Relaxed structures: P21/m V2O5(001) on F-43m SiC(111)B

3 cells of V2O5(001) on 8 of SiC(111)B, with [100] along [10-1]; the film is strained by +0.1% and −1.5% in the plane and +1.3% along its normal. The learned potential PET-MAD placed the film on the substrate, for up to three pairs of terminations. DFT then relaxed up to 6 Å on each side of the interface, with the rest of the substrate held and the rest of the film rigid, and the same atoms of each slab alone.

The interface (72 C, 90 O, 72 Si and 36 V atoms), relaxed in r2SCAN+rVV10:
270
Lattice="6.1523 0 0 0 10.6561 0 0 0 57.6" pbc="T T F"
Si 0.001 0.042 6.739
Si 1.499 2.637 6.737
Si 4.652 2.639 6.738
Si 3.078 5.37 6.739
Si 1.576 7.967 6.738
Si 4.576 7.965 6.737
C 1.515 0.898 7.021
C 4.641 0.9 7.024
C 0.001 3.517 7.023
C 3.075 3.548 6.98
C 1.565 6.228 7.024
C 4.591 6.226 7.021
C 3.077 8.845 7.023
C 6.151 8.876 6.98
Si 1.546 0.883 8.903
Si 4.609 0.883 8.904
Si 0 3.559 8.903
Si 1.532 6.211 8.904
Si 4.622 6.211 8.903
Si 3.077 8.887 8.903
Si 3.076 3.551 8.989
Si 0 8.879 8.989
C 3.077 1.772 9.539
C 1.535 4.441 9.54
C 4.616 4.441 9.539
C 0.001 7.1 9.539
C 1.54 9.769 9.539
C 4.612 9.769 9.54
C 0.001 1.776 9.559
C 3.077 7.104 9.559
Si 0 1.776 11.437
Si 3.076 1.776 11.437
Si 1.538 4.44 11.437
Si 4.614 4.44 11.437
Si 0 7.104 11.437
Si 3.076 7.104 11.437
Si 1.538 9.768 11.437
Si 4.614 9.768 11.437
C 0 0 12.065
C 3.076 0 12.065
C 1.538 2.664 12.065
C 4.614 2.664 12.065
C 0 5.328 12.065
C 3.076 5.328 12.065
C 1.538 7.992 12.065
C 4.614 7.992 12.065
Si 0 0 13.949
Si 3.076 0 13.949
Si 1.538 2.664 13.949
Si 4.614 2.664 13.949
Si 0 5.328 13.949
Si 3.076 5.328 13.949
Si 1.538 7.992 13.949
Si 4.614 7.992 13.949
C 1.538 0.888 14.577
C 4.614 0.888 14.577
C 0 3.552 14.577
C 3.076 3.552 14.577
C 1.538 6.216 14.577
C 4.614 6.216 14.577
C 0 8.88 14.577
C 3.076 8.88 14.577
Si 1.538 0.888 16.461
Si 4.614 0.888 16.461
Si 0 3.552 16.461
Si 3.076 3.552 16.461
Si 1.538 6.216 16.461
Si 4.614 6.216 16.461
Si 0 8.88 16.461
Si 3.076 8.88 16.461
C 0 1.776 17.089
C 3.076 1.776 17.089
C 1.538 4.44 17.089
C 4.614 4.44 17.089
C 0 7.104 17.089
C 3.076 7.104 17.089
C 1.538 9.768 17.089
C 4.614 9.768 17.089
Si 0 1.776 18.972
Si 3.076 1.776 18.972
Si 1.538 4.44 18.972
Si 4.614 4.44 18.972
Si 0 7.104 18.972
Si 3.076 7.104 18.972
Si 1.538 9.768 18.972
Si 4.614 9.768 18.972
C 0 0 19.6
C 3.076 0 19.6
C 1.538 2.664 19.6
C 4.614 2.664 19.6
C 0 5.328 19.6
C 3.076 5.328 19.6
C 1.538 7.992 19.6
C 4.614 7.992 19.6
Si 0 0 21.484
Si 3.076 0 21.484
Si 1.538 2.664 21.484
Si 4.614 2.664 21.484
Si 0 5.328 21.484
Si 3.076 5.328 21.484
Si 1.538 7.992 21.484
Si 4.614 7.992 21.484
C 1.538 0.888 22.112
C 4.614 0.888 22.112
C 0 3.552 22.112
C 3.076 3.552 22.112
C 1.538 6.216 22.112
C 4.614 6.216 22.112
C 0 8.88 22.112
C 3.076 8.88 22.112
Si 1.524 0.89 24.022
Si 4.633 0.89 24.021
Si 0.002 3.539 23.986
Si 3.078 3.558 23.967
Si 1.516 6.229 24.01
Si 4.642 6.229 24.011
Si 0.003 8.877 24.029
Si 3.078 8.872 24.016
C 1.532 4.441 24.545
C 4.624 4.441 24.546
C 3.079 1.781 24.557
C 3.078 7.076 24.618
C 1.541 9.759 24.626
C 4.616 9.76 24.623
C 0.002 1.794 24.708
C 0.004 7.135 24.729
Si 3.079 1.755 26.415
Si 1.495 4.458 26.401
Si 4.661 4.457 26.405
Si 3.08 6.982 26.48
Si 1.551 9.758 26.579
Si 4.611 9.758 26.572
Si 0.002 1.826 26.75
Si 0.007 7.14 26.824
C 3.081 0.017 26.911
C 0.002 5.331 26.96
C 0.004 10.647 27.007
C 1.639 2.736 27.146
C 4.516 2.737 27.15
C 3.078 5.186 27.071
C 1.68 7.997 27.295
C 4.49 7.993 27.277
Si 3.072 3.575 28.096
Si 3.096 8.181 28.608
O 3.152 9.54 29.554
O 3.057 3.542 29.705
O 3.126 6.917 29.684
O 5.374 10.092 31.047
O 5.384 3.076 31.064
O 5.38 6.599 31.083
O 3.541 1.254 31.188
V 3.605 10.108 31.167
V 3.628 3.027 31.261
V 3.668 6.601 31.311
O 3.57 4.869 31.868
O 3.571 8.339 31.875
O 1.732 10.183 31.916
O 1.743 2.981 32.004
O 1.713 6.59 32.001
V 0.221 10.144 32.527
V 0.221 3.029 32.56
V 0.231 6.587 32.623
O 5.952 1.257 32.94
O 6.022 4.804 32.949
O 6.026 8.377 32.938
O 4.133 2.974 33.272
O 4.125 10.218 33.252
O 4.191 6.604 33.398
V 3.899 4.816 33.86
V 3.902 8.403 33.86
V 4.004 1.258 33.974
O 2.416 1.267 34.442
O 2.366 4.806 34.425
O 2.37 8.394 34.426
O 0.538 3.012 34.593
O 0.525 6.589 34.619
O 0.549 10.155 34.577
V 0.673 1.242 35.2
V 0.58 4.786 35.216
V 0.585 8.365 35.215
O 4.857 4.767 35.262
O 4.863 8.446 35.26
O 4.865 1.262 35.371
O 0.933 1.208 36.734
O 3.182 3.149 36.729
O 0.933 4.76 36.734
O 3.182 6.701 36.729
O 0.933 8.312 36.734
O 3.182 10.254 36.729
O 5.369 3.053 38.153
O 5.369 6.605 38.153
O 5.369 10.157 38.153
V 3.526 3.099 38.266
V 3.526 6.651 38.266
V 3.526 10.203 38.266
O 3.518 1.278 38.875
O 3.518 4.83 38.875
O 3.518 8.383 38.875
O 1.677 2.979 39.015
O 1.677 6.531 39.015
O 1.677 10.084 39.015
V 0.161 3.084 39.596
V 0.161 6.636 39.596
V 0.161 10.188 39.596
O 6.027 1.296 40.066
O 6.027 4.848 40.066
O 6.027 8.4 40.066
O 4.212 3.057 40.482
O 4.212 6.609 40.482
O 4.212 10.161 40.482
V 3.92 1.268 40.954
V 3.92 4.819 40.954
V 3.92 8.371 40.954
O 2.408 1.378 41.538
O 2.408 4.929 41.538
O 2.408 8.482 41.538
O 0.566 3.077 41.677
O 0.566 6.63 41.677
O 0.566 10.181 41.677
V 0.552 1.259 42.287
V 0.552 4.811 42.287
V 0.552 8.363 42.287
O 4.863 1.3 42.4
O 4.863 4.853 42.4
O 4.863 8.405 42.4
O 0.896 1.208 43.824
O 3.145 3.149 43.818
O 0.896 4.76 43.824
O 3.145 6.701 43.818
O 0.896 8.312 43.824
O 3.145 10.254 43.818
O 5.332 3.053 45.242
O 5.332 6.605 45.242
O 5.332 10.157 45.242
V 3.487 3.118 45.343
V 3.487 6.67 45.343
V 3.487 10.222 45.343
O 3.483 1.295 45.937
O 3.483 4.847 45.937
O 3.483 8.399 45.937
O 1.652 3.046 46.144
O 1.652 6.598 46.144
O 1.652 10.15 46.144
V 0.117 3.049 46.679
V 0.117 6.601 46.679
V 0.117 10.153 46.679
O 5.971 1.28 47.138
O 5.971 4.832 47.138
O 5.971 8.384 47.138
O 4.17 3.06 47.587
O 4.17 6.612 47.587
O 4.17 10.164 47.587
V 3.883 1.287 48.058
V 3.883 4.839 48.058
V 3.883 8.391 48.058
O 2.349 1.282 48.593
O 2.349 4.834 48.593
O 2.349 8.386 48.593
O 0.509 3.063 48.781
O 0.509 6.615 48.781
O 0.509 10.167 48.781
V 0.511 1.296 49.384
V 0.511 4.849 49.384
V 0.511 8.401 49.384
O 4.802 1.285 49.501
O 4.802 4.837 49.501
O 4.802 8.389 49.501
O 0.908 1.3 50.887
O 0.908 4.852 50.887
O 0.908 8.405 50.887

The strained slab of P21/m V2O5(001) alone (90 O and 36 V atoms), relaxed in r2SCAN+rVV10:
126
Lattice="6.1523 0 0 0 10.6561 0 0 0 34.56" pbc="T T F"
O 3.121 3.069 6.685
O 3.122 6.622 6.685
O 3.122 10.174 6.685
O 5.395 3.051 8.066
O 5.395 6.603 8.066
O 5.396 10.156 8.067
V 3.536 3.066 8.185
V 3.536 6.618 8.185
V 3.537 10.17 8.185
O 3.536 1.283 8.786
O 3.536 4.835 8.786
O 3.536 8.387 8.786
O 1.701 3.053 8.984
O 1.701 6.605 8.984
O 1.701 10.157 8.984
V 0.162 3.048 9.516
V 0.162 6.6 9.516
V 0.163 10.152 9.517
O 6.017 1.273 9.984
O 6.017 4.825 9.984
O 6.017 8.377 9.984
O 4.23 3.059 10.414
O 4.23 6.611 10.414
O 4.23 10.163 10.414
V 3.924 1.285 10.882
V 3.924 4.837 10.882
V 3.924 8.389 10.882
O 2.388 1.283 11.419
O 2.388 4.835 11.419
O 2.388 8.387 11.419
O 0.555 3.038 11.617
O 0.555 6.59 11.617
O 0.555 10.142 11.617
V 0.554 1.226 12.216
V 0.555 4.778 12.216
V 0.555 8.33 12.216
O 4.856 1.284 12.323
O 4.856 4.836 12.323
O 4.856 8.388 12.323
O 0.919 1.186 13.734
O 3.168 3.127 13.729
O 0.919 4.738 13.734
O 3.168 6.679 13.729
O 0.919 8.29 13.734
O 3.168 10.232 13.729
O 5.355 3.031 15.153
O 5.355 6.583 15.153
O 5.355 10.135 15.153
V 3.512 3.077 15.266
V 3.512 6.629 15.266
V 3.512 10.181 15.266
O 3.505 1.256 15.876
O 3.505 4.809 15.876
O 3.505 8.361 15.876
O 1.663 2.958 16.015
O 1.663 6.51 16.015
O 1.663 10.062 16.015
V 0.148 3.062 16.596
V 0.148 6.614 16.596
V 0.148 10.166 16.596
O 6.013 1.274 17.067
O 6.013 4.826 17.067
O 6.013 8.378 17.067
O 4.198 3.036 17.482
O 4.198 6.588 17.482
O 4.198 10.139 17.482
V 3.906 1.246 17.954
V 3.906 4.798 17.954
V 3.906 8.35 17.954
O 2.394 1.356 18.538
O 2.394 4.908 18.538
O 2.394 8.46 18.538
O 0.552 3.055 18.677
O 0.552 6.608 18.677
O 0.552 10.16 18.677
V 0.538 1.237 19.287
V 0.538 4.789 19.287
V 0.538 8.341 19.287
O 4.849 1.279 19.401
O 4.849 4.831 19.401
O 4.849 8.383 19.401
O 0.882 1.186 20.824
O 3.131 3.127 20.819
O 0.882 4.738 20.824
O 3.131 6.679 20.819
O 0.882 8.29 20.824
O 3.131 10.232 20.819
O 5.319 3.031 22.243
O 5.319 6.583 22.243
O 5.319 10.135 22.243
V 3.473 3.096 22.343
V 3.473 6.648 22.343
V 3.473 10.2 22.343
O 3.469 1.273 22.937
O 3.469 4.825 22.937
O 3.469 8.377 22.937
O 1.638 3.024 23.144
O 1.638 6.576 23.144
O 1.638 10.128 23.144
V 0.104 3.027 23.679
V 0.104 6.579 23.679
V 0.104 10.131 23.679
O 5.957 1.258 24.138
O 5.957 4.81 24.138
O 5.957 8.362 24.138
O 4.157 3.038 24.587
O 4.157 6.59 24.587
O 4.157 10.142 24.587
V 3.87 1.265 25.059
V 3.87 4.817 25.059
V 3.87 8.369 25.059
O 2.335 1.26 25.593
O 2.335 4.812 25.593
O 2.335 8.364 25.593
O 0.495 3.041 25.781
O 0.495 6.593 25.781
O 0.495 10.145 25.781
V 0.497 1.275 26.384
V 0.497 4.827 26.384
V 0.497 8.379 26.384
O 4.788 1.263 26.502
O 4.788 4.815 26.502
O 4.788 8.367 26.502
O 0.895 1.278 27.887
O 0.895 4.83 27.887
O 0.895 8.383 27.887

The interface (72 C, 90 O, 72 Si and 36 V atoms), relaxed in r2SCAN+rVV10:
270
Lattice="6.1523 0 0 0 10.6561 0 0 0 57.6" pbc="T T F"
C 3.077 1.777 6.827
C 0.001 7.105 6.827
Si 0.002 3.551 7.469
Si 3.078 8.879 7.469
Si 1.597 0.923 7.718
Si 4.556 0.923 7.719
Si 3.076 3.485 7.716
Si 1.48 6.251 7.719
Si 4.673 6.251 7.718
Si 0 8.813 7.716
C 0 1.791 8.176
C 1.525 4.432 8.174
C 4.629 4.432 8.171
C 3.077 7.119 8.176
C 1.552 9.76 8.171
C 4.601 9.76 8.174
C 3.077 1.776 8.531
C 0.001 7.104 8.531
Si 0 1.783 10.149
Si 1.532 4.436 10.149
Si 4.619 4.436 10.147
Si 3.076 7.111 10.149
Si 1.543 9.764 10.147
Si 4.608 9.764 10.149
Si 3.076 1.774 10.307
Si 0 7.102 10.307
C 6.152 0 10.754
C 1.521 2.672 10.8
C 4.63 2.673 10.801
C 3.075 5.328 10.754
C 6.151 5.307 10.801
C 1.554 8.001 10.801
C 4.597 8.001 10.8
C 3.075 10.636 10.801
Si 0 0 12.689
Si 3.076 0 12.689
Si 1.538 2.664 12.689
Si 4.614 2.664 12.689
Si 0 5.328 12.689
Si 3.076 5.328 12.689
Si 1.538 7.992 12.689
Si 4.614 7.992 12.689
C 1.538 0.888 13.317
C 4.614 0.888 13.317
C 0 3.552 13.317
C 3.076 3.552 13.317
C 1.538 6.216 13.317
C 4.614 6.216 13.317
C 0 8.88 13.317
C 3.076 8.88 13.317
Si 1.538 0.888 15.2
Si 4.614 0.888 15.2
Si 0 3.552 15.2
Si 3.076 3.552 15.2
Si 1.538 6.216 15.2
Si 4.614 6.216 15.2
Si 0 8.88 15.2
Si 3.076 8.88 15.2
C 0 1.776 15.828
C 3.076 1.776 15.828
C 1.538 4.44 15.828
C 4.614 4.44 15.828
C 0 7.104 15.828
C 3.076 7.104 15.828
C 1.538 9.768 15.828
C 4.614 9.768 15.828
Si 0 1.776 17.712
Si 3.076 1.776 17.712
Si 1.538 4.44 17.712
Si 4.614 4.44 17.712
Si 0 7.104 17.712
Si 3.076 7.104 17.712
Si 1.538 9.768 17.712
Si 4.614 9.768 17.712
C 0 0 18.34
C 3.076 0 18.34
C 1.538 2.664 18.34
C 4.614 2.664 18.34
C 0 5.328 18.34
C 3.076 5.328 18.34
C 1.538 7.992 18.34
C 4.614 7.992 18.34
Si 0 0 20.224
Si 3.076 0 20.224
Si 1.538 2.664 20.224
Si 4.614 2.664 20.224
Si 0 5.328 20.224
Si 3.076 5.328 20.224
Si 1.538 7.992 20.224
Si 4.614 7.992 20.224
C 1.538 0.888 20.852
C 4.614 0.888 20.852
C 0 3.552 20.852
C 3.076 3.552 20.852
C 1.538 6.216 20.852
C 4.614 6.216 20.852
C 0 8.88 20.852
C 3.076 8.88 20.852
Si 1.538 0.888 22.735
Si 4.614 0.888 22.735
Si 0 3.552 22.735
Si 3.076 3.552 22.735
Si 1.538 6.216 22.735
Si 4.614 6.216 22.735
Si 0 8.88 22.735
Si 3.076 8.88 22.735
C 0.002 1.774 23.341
C 4.615 4.443 23.344
C 3.076 1.771 23.363
C 1.539 4.443 23.365
C 0.002 7.106 23.363
C 3.068 7.108 23.358
C 1.544 9.771 23.359
C 4.611 9.76 23.358
Si 0.014 1.784 25.222
Si 4.605 4.465 25.23
Si 4.617 9.75 25.248
Si 3.074 1.79 25.256
Si 1.553 4.446 25.272
Si 0 7.096 25.264
Si 3.05 7.086 25.253
Si 1.54 9.773 25.251
C 4.637 2.682 25.812
C 6.14 10.654 25.824
C 1.529 2.667 25.877
C 3.091 5.341 25.891
C 6.143 5.326 25.879
C 1.522 8.021 25.907
C 4.591 7.959 25.864
C 3.103 10.64 25.893
Si 0.057 0.059 27.688
Si 4.566 2.775 27.661
Si 4.537 7.855 27.741
Si 3.024 0.164 27.774
Si 1.623 2.636 27.803
Si 0.042 5.351 27.776
Si 1.542 7.916 27.834
Si 3.084 5.28 27.882
O 0.006 3.56 28.117
C 1.512 0.899 28.318
C 4.676 0.993 28.31
C 3.094 3.535 28.318
C 1.558 6.179 28.3
C 6.008 8.93 28.329
C 4.666 6.117 28.557
O 4.862 1.428 29.62
O 5.488 9.075 29.608
V 5.027 5.644 30.698
O 0.837 5.651 30.833
O 5.184 3.926 30.891
O 1.03 2.097 30.956
O 1.191 9.081 31.045
V 5.376 2.024 31.142
V 5.516 9.081 31.314
O 3.354 5.649 31.38
O 5.315 7.279 31.652
O 5.482 0.23 31.762
O 3.63 9.158 31.836
O 3.571 2.104 31.869
V 1.83 5.616 32.181
V 2.022 2.078 32.408
V 2.126 9.153 32.482
O 1.744 0.282 32.813
O 1.685 3.871 32.832
O 1.738 7.319 32.849
O 5.993 2.136 33.144
O 6.063 9.095 33.24
O 6.068 5.515 33.257
V 5.785 0.277 33.725
V 5.795 7.281 33.762
V 5.888 3.835 33.909
O 4.255 0.274 34.291
O 4.292 3.825 34.328
O 4.251 7.323 34.293
O 2.407 2.066 34.455
O 2.41 9.152 34.489
O 2.43 5.59 34.575
O 0.584 0.3 35.129
V 2.466 0.31 35.093
V 2.541 3.874 35.089
V 2.458 7.362 35.103
O 0.566 7.335 35.174
O 0.593 3.761 35.309
O 2.813 0.333 36.62
O 5.062 1.944 36.614
O 2.813 3.885 36.62
O 5.062 5.496 36.614
O 2.813 7.437 36.62
O 5.062 9.048 36.614
O 1.097 2.04 38.038
O 1.097 5.592 38.038
O 1.097 9.144 38.038
V 5.407 1.994 38.152
V 5.407 5.546 38.152
V 5.407 9.098 38.152
O 5.399 0.262 38.761
O 5.399 3.814 38.761
O 5.399 7.367 38.761
O 3.558 2.114 38.901
O 3.558 5.666 38.901
O 3.558 9.218 38.901
V 2.042 2.009 39.482
V 2.042 5.561 39.482
V 2.042 9.113 39.482
O 1.756 0.245 39.952
O 1.756 3.797 39.952
O 1.756 7.349 39.952
O 6.093 2.036 40.368
O 6.093 5.588 40.368
O 6.093 9.14 40.368
V 5.801 0.273 40.84
V 5.801 3.825 40.84
V 5.801 7.378 40.84
O 4.289 0.163 41.424
O 4.289 3.715 41.424
O 4.289 7.268 41.424
O 2.447 2.015 41.563
O 2.447 5.567 41.563
O 2.447 9.12 41.563
V 2.433 0.282 42.173
V 2.433 3.834 42.173
V 2.433 7.386 42.173
O 0.591 0.24 42.286
O 0.591 3.792 42.286
O 0.591 7.345 42.286
O 2.777 0.333 43.71
O 5.026 1.944 43.704
O 2.777 3.885 43.71
O 5.026 5.496 43.704
O 2.777 7.437 43.71
O 5.026 9.048 43.704
O 1.061 2.04 45.128
O 1.061 5.592 45.128
O 1.061 9.144 45.128
V 5.368 1.975 45.229
V 5.368 5.527 45.229
V 5.368 9.079 45.229
O 5.363 0.246 45.822
O 5.363 3.798 45.822
O 5.363 7.35 45.822
O 3.533 2.047 46.029
O 3.533 5.599 46.029
O 3.533 9.151 46.029
V 1.998 2.044 46.564
V 1.998 5.596 46.564
V 1.998 9.149 46.564
O 1.699 0.261 47.024
O 1.699 3.813 47.024
O 1.699 7.365 47.024
O 6.051 2.033 47.473
O 6.051 5.585 47.473
O 6.051 9.137 47.473
V 5.764 0.254 47.944
V 5.764 3.806 47.944
V 5.764 7.358 47.944
O 4.23 0.259 48.479
O 4.23 3.811 48.479
O 4.23 7.363 48.479
O 2.39 2.03 48.666
O 2.39 5.582 48.666
O 2.39 9.134 48.666
V 2.392 0.244 49.27
V 2.392 3.796 49.27
V 2.392 7.348 49.27
O 0.53 0.256 49.387
O 0.53 3.808 49.387
O 0.53 7.36 49.387
O 2.789 0.24 50.773
O 2.789 3.792 50.773
O 2.789 7.345 50.773
